Relaxed structures: Ba2Pt3ZnSi4

In Ba2Pt3ZnSi4, one Ba atom in 6 was replaced by Sr or La. All runs used one cell of 30 atoms, in which the atoms and the lattice relaxed.

Ba2Pt3ZnSi4 (C222), relaxed in r2SCAN:
{"group": "C222", "cell": {"a": 6.229, "b": 6.235, "c": 10.167}, "sites": [["Ba", "4k", 0.25, 0.25, 0.2509], ["Pt", "2a", 0, 0, 0], ["Pt", "4k", 0.25, 0.25, 0.6139], ["Si", "2c", 0, 0.5, 0.5], ["Si", "2d", 0, 0, 0.5], ["Si", "4k", 0.25, 0.25, 0.8709], ["Zn", "2b", 0, 0.5, 0]]}

Ba2Pt3ZnSi4 (C222), relaxed in PBEsol:
{"group": "C222", "cell": {"a": 6.18, "b": 6.191, "c": 10.028}, "sites": [["Ba", "4k", 0.25, 0.25, 0.2507], ["Pt", "2a", 0, 0, 0], ["Pt", "4k", 0.25, 0.25, 0.6162], ["Si", "2c", 0, 0.5, 0.5], ["Si", "2d", 0, 0, 0.5], ["Si", "4k", 0.25, 0.25, 0.8691], ["Zn", "2b", 0, 0.5, 0]]}

Ba2Pt3ZnSi4 (C222), relaxed in HSE06:
{"group": "C222", "cell": {"a": 6.212, "b": 6.222, "c": 10.148}, "sites": [["Ba", "4k", 0.25, 0.25, 0.252], ["Pt", "2a", 0, 0, 0], ["Pt", "4k", 0.25, 0.25, 0.6137], ["Si", "2c", 0, 0.5, 0.5], ["Si", "2d", 0, 0, 0.5], ["Si", "4k", 0.25, 0.25, 0.8689], ["Zn", "2b", 0, 0.5, 0]]}

Ba2Pt3ZnSi4 (C222), relaxed in HSE12:
{"group": "C222", "cell": {"a": 6.204, "b": 6.215, "c": 10.145}, "sites": [["Ba", "4k", 0.25, 0.25, 0.2522], ["Pt", "2a", 0, 0, 0], ["Pt", "4k", 0.25, 0.25, 0.6135], ["Si", "2c", 0, 0.5, 0.5], ["Si", "2d", 0, 0, 0.5], ["Si", "4k", 0.25, 0.25, 0.869], ["Zn", "2b", 0, 0.5, 0]]}

Sr substituting for Ba in Ba2Pt3ZnSi4 (C222), 1 in 6, relaxed in r2SCAN:
30
Lattice="4.3834 4.3871 0 -4.387 8.7778 0 0 0 10.1459" pbc="T T T"
Pt -0.033 0.103 0.038
Zn 2.114 2.207 0.02
Pt 0.032 4.285 0.038
Zn -2.194 6.583 0.006
Zn 2.268 6.569 0.02
Pt -0.002 8.777 0.014
Si -2.141 4.372 1.328
Si -2.247 8.794 1.328
Si 2.191 4.388 1.364
Ba -0.001 6.591 2.527
Ba -0.003 10.962 2.527
Sr -0.001 2.194 2.592
Pt -2.177 4.373 3.885
Pt 2.191 4.388 3.89
Pt -2.211 8.793 3.885
Si -2.194 6.583 5.049
Si 0.001 0.016 5.054
Si 2.176 2.19 5.05
Si -0.003 4.372 5.054
Si 2.207 6.585 5.05
Si -0.002 8.777 5.054
Pt -0.001 2.194 6.223
Pt 0.003 6.577 6.207
Pt -0.008 10.976 6.207
Ba 2.191 4.388 7.584
Ba -2.174 8.761 7.609
Ba 2.17 8.792 7.609
Si -0.001 2.194 8.773
Si 0.02 6.539 8.885
Si -0.024 11.014 8.885

Sr substituting for Ba in Ba2Pt3ZnSi4 (C222), 1 in 6, relaxed in PBEsol:
30
Lattice="4.3491 4.3526 0 -4.3599 8.7161 0 0 0 10.0194" pbc="T T T"
Pt -0.032 0.087 0.03
Zn 2.106 2.19 0.015
Pt 0.029 4.269 0.03
Zn -2.182 6.536 0.001
Zn 2.239 6.519 0.015
Pt -0.007 8.712 0.011
Si -2.137 4.344 1.317
Si -2.226 8.728 1.317
Si 2.173 4.354 1.352
Ba -0.006 6.541 2.494
Ba -0.008 10.884 2.494
Sr -0.002 2.178 2.557
Pt -2.167 4.346 3.822
Pt 2.173 4.354 3.833
Pt -2.196 8.727 3.822
Si 0.003 0.006 4.997
Si 2.168 2.172 4.992
Si -0.007 4.35 4.997
Si -2.182 6.536 4.993
Si 2.178 6.537 4.992
Si -0.007 8.712 4.996
Pt -0.002 2.178 6.157
Pt -0.003 6.532 6.168
Pt -0.012 10.893 6.168
Ba 2.173 4.354 7.49
Ba -2.167 8.702 7.516
Ba 2.152 8.723 7.516
Si -0.002 2.178 8.652
Si 0.014 6.494 8.743
Si -0.029 10.931 8.743

Sr substituting for Ba in Ba2Pt3ZnSi4 (C222), 1 in 6, relaxed in HSE06:
30
Lattice="4.3736 4.3771 0 -4.3841 8.7646 0 0 0 10.1227" pbc="T T T"
Pt -0.042 0.099 0.035
Zn 2.117 2.201 0.016
Pt 0.038 4.281 0.035
Zn -2.194 6.573 0.005
Zn 2.253 6.557 0.016
Pt -0.007 8.761 0.012
Si -2.131 4.371 1.339
Si -2.256 8.774 1.339
Si 2.185 4.379 1.379
Ba -0.005 6.582 2.531
Ba -0.009 10.94 2.531
Sr -0.002 2.19 2.597
Pt -2.176 4.369 3.88
Pt 2.185 4.379 3.893
Pt -2.211 8.776 3.88
Si 0.004 0.012 5.046
Si 2.175 2.182 5.042
Si -0.008 4.368 5.046
Si -2.194 6.573 5.038
Si 2.195 6.576 5.042
Si -0.007 8.761 5.043
Pt -0.002 2.19 6.203
Pt -0.002 6.566 6.195
Pt -0.012 10.956 6.195
Ba 2.185 4.379 7.551
Ba -2.174 8.747 7.582
Ba 2.16 8.775 7.582
Si -0.002 2.19 8.732
Si 0.015 6.519 8.844
Si -0.029 11.003 8.844

Sr substituting for Ba in Ba2Pt3ZnSi4 (C222), 1 in 6, relaxed in HSE12:
30
Lattice="4.3685 4.3722 0 -4.3802 8.756 0 0 0 10.117" pbc="T T T"
Pt -0.048 0.106 0.036
Zn 2.11 2.199 0.016
Pt 0.044 4.27 0.036
Zn 2.255 6.55 0.016
Zn -2.192 6.566 0.006
Pt -0.008 8.752 0.012
Si -2.121 4.367 1.338
Si -2.263 8.765 1.338
Si 2.182 4.374 1.382
Ba -0.004 6.577 2.53
Ba -0.011 10.927 2.53
Sr -0.002 2.188 2.601
Pt -2.175 4.366 3.876
Pt 2.182 4.374 3.894
Pt -2.209 8.766 3.876
Si 0.007 0.013 5.043
Si 2.172 2.177 5.038
Si -0.01 4.363 5.043
Si -2.192 6.566 5.034
Si 2.193 6.572 5.038
Si -0.008 8.752 5.04
Pt -0.002 2.188 6.197
Pt -0.003 6.559 6.188
Pt -0.012 10.945 6.188
Ba 2.182 4.374 7.542
Ba -2.169 8.737 7.578
Ba 2.154 8.767 7.578
Si -0.002 2.188 8.721
Si 0.015 6.504 8.845
Si -0.031 11 8.845

La substituting for Ba in Ba2Pt3ZnSi4 (C222), 1 in 6, relaxed in r2SCAN:
30
Lattice="4.3842 4.3848 0 -4.3848 8.7701 0 0 0 10.1389" pbc="T T T"
Zn 2.126 2.216 0.027
Zn 2.258 6.553 0.027
Pt 0 8.77 0.002
Pt -0.048 0.111 0.052
Pt 0.048 4.274 0.052
Si -2.112 4.343 1.334
Si -2.273 8.812 1.334
Si 2.192 4.385 1.386
Ba -0.011 6.605 2.52
Ba 0.01 10.935 2.52
La 0 2.192 2.612
Pt -2.168 4.363 3.881
Pt 2.192 4.385 3.876
Pt -2.217 8.792 3.881
Si 2.183 2.198 5.044
Si 0.007 4.378 5.039
Si 4.377 4.392 5.039
Si -2.192 6.578 5.047
Si 2.201 6.571 5.044
Si 0 8.77 5.049
Pt 0 2.192 6.197
Pt 0.005 6.573 6.205
Pt -0.006 10.967 6.205
Ba 2.192 4.385 7.578
Ba -2.177 8.759 7.602
Ba 2.176 8.781 7.602
Si 0 2.192 8.768
Si 0.018 6.528 8.875
Si -0.019 11.012 8.875
Zn -2.192 6.578 10.134

La substituting for Ba in Ba2Pt3ZnSi4 (C222), 1 in 6, relaxed in PBEsol:
30
Lattice="4.3493 4.3493 0 -4.3544 8.7038 0 0 0 10.0174" pbc="T T T"
Pt -0.046 0.099 0.043
Zn 2.111 2.199 0.023
Pt 0.044 4.252 0.043
Zn 2.237 6.501 0.023
Pt -0.003 8.702 0.004
Si -2.109 4.312 1.321
Si -2.248 8.742 1.321
Si 2.174 4.35 1.37
Ba -0.012 6.549 2.489
Ba 0.005 10.855 2.489
La -0.001 2.176 2.58
Pt -2.158 4.335 3.821
Pt 2.174 4.35 3.824
Pt -2.198 8.72 3.821
Si 2.172 2.177 4.987
Si 0.002 4.35 4.984
Si 4.346 4.35 4.984
Si -2.178 6.527 4.993
Si 2.176 6.523 4.987
Si -0.003 8.702 4.994
Pt -0.001 2.176 6.136
Pt 0.002 6.523 6.166
Pt -0.009 10.881 6.166
Ba 2.174 4.35 7.486
Ba -2.164 8.694 7.514
Ba 2.157 8.71 7.514
Si -0.001 2.176 8.645
Si 0.016 6.476 8.742
Si -0.023 10.929 8.742
Zn -2.178 6.527 10.012

La substituting for Ba in Ba2Pt3ZnSi4 (C222), 1 in 6, relaxed in HSE06:
30
Lattice="4.3692 4.3702 0 -4.3796 8.7508 0 0 0 10.1249" pbc="T T T"
Pt -0.054 0.114 0.047
Zn 2.117 2.205 0.022
Pt 0.051 4.26 0.047
Zn 2.249 6.539 0.022
Pt -0.007 8.747 0.003
Si -2.091 4.337 1.351
Si 2.183 4.372 1.402
Si -2.292 8.788 1.351
Ba -0.013 6.592 2.525
Ba -0.001 10.902 2.525
La -0.002 2.187 2.63
Pt -2.166 4.358 3.879
Pt 2.183 4.372 3.879
Pt -2.217 8.767 3.879
Si 2.178 2.188 5.037
Si 0.002 4.37 5.033
Si 4.364 4.374 5.033
Si -2.192 6.562 5.041
Si 2.188 6.556 5.037
Si -0.007 8.747 5.043
Pt -0.002 2.187 6.18
Pt 0 6.556 6.199
Pt -0.014 10.939 6.199
Ba 2.183 4.372 7.553
Ba -2.173 8.737 7.583
Ba 2.159 8.758 7.583
Si -0.002 2.187 8.724
Si 0.013 6.493 8.846
Si -0.027 11.001 8.846
Zn -2.192 6.562 10.122

La substituting for Ba in Ba2Pt3ZnSi4 (C222), 1 in 6, relaxed in HSE12:
30
Lattice="4.3633 4.3643 0 -4.3777 8.7431 0 0 0 10.12" pbc="T T T"
Pt -0.059 0.119 0.046
Zn 2.109 2.201 0.021
Pt 0.054 4.25 0.046
Zn 2.249 6.532 0.021
Pt -0.01 8.738 0.003
Si -2.08 4.334 1.351
Si 2.179 4.367 1.405
Si -2.302 8.779 1.351
Ba -0.015 6.588 2.523
Ba -0.005 10.889 2.523
La -0.002 2.185 2.636
Pt -2.165 4.355 3.877
Pt 2.179 4.367 3.88
Pt -2.217 8.757 3.877
Si 2.175 2.183 5.035
Si 0 4.366 5.03
Si 4.359 4.368 5.03
Si 2.183 6.55 5.035
Si -2.191 6.556 5.037
Si -0.01 8.738 5.04
Pt -0.002 2.185 6.174
Pt -0.002 6.549 6.194
Pt -0.017 10.928 6.194
Ba 2.179 4.367 7.545
Ba -2.17 8.727 7.579
Ba 2.15 8.749 7.579
Si -0.002 2.185 8.712
Si 0.012 6.477 8.848
Si -0.031 10.999 8.848
Zn -2.191 6.556 10.118
